Relaxed point defects in Ba2Rh2In (C2/c)

Each is one defect in a periodic cell, named by the atoms that it adds and removes. Nearby atoms may have rearranged, and its site needn't be the most stable one. Unless it was free, the lattice is the bulk crystal's, which may come from another functional.

One interstitial H atom (Ba16HIn8Rh16), relaxed in r2SCAN with the lattice free:
41
Lattice="-1.934 -6.3244 8.0271 1.8468 -6.2959 -8.0245 6.9298 0.0451 15.9972" pbc="T T T"
Ba 2.138 -7.1 -2.827
In 0.493 -3.706 -2.191
Rh 3.826 -7.156 -0.087
Rh 1.424 -8.461 0.048
Rh 1.388 -2.234 0.013
Ba 1.219 -5.428 1.121
In 4.723 -5.685 2.118
In -0.481 -2.488 2.081
Ba 2.99 -8.606 2.814
Ba 3.077 -2.29 2.754
Rh 0.521 -10.37 3.968
Rh 2.76 -5.344 3.986
Rh 5.813 -7.264 4.103
Rh 0.476 -4.054 4.119
Ba 0.292 -7.108 5.141
In 3.86 -6.862 6.017
Ba 2.062 -10.287 6.834
Ba 7.472 -7.082 6.774
Ba 2.082 -3.949 6.842
Rh 1.857 -7.254 7.906
Rh 4.914 -5.31 8.063
Ba 4.736 -8.6 9.11
Ba -0.647 -5.47 9.137
Ba 4.673 -2.263 9.151
In 2.933 -5.706 9.96
Ba 6.514 -5.403 10.775
Rh 6.331 -2.082 11.821
Rh 6.264 -8.445 11.914
Rh 0.959 -5.364 11.86
Rh 3.946 -7.225 12.037
Ba 3.696 -10.266 13.177
Ba 3.779 -4.011 13.2
In 1.915 -6.932 13.897
In 7.279 -9.963 13.992
Ba 5.475 -7.071 14.841
Rh 5.297 -10.36 15.888
Rh 5.729 -3.832 15.892
H 4.184 -4.691 15.993
Rh 2.637 -5.545 16.085
In 6.351 -8.808 17.934
Ba 4.585 -5.363 18.778
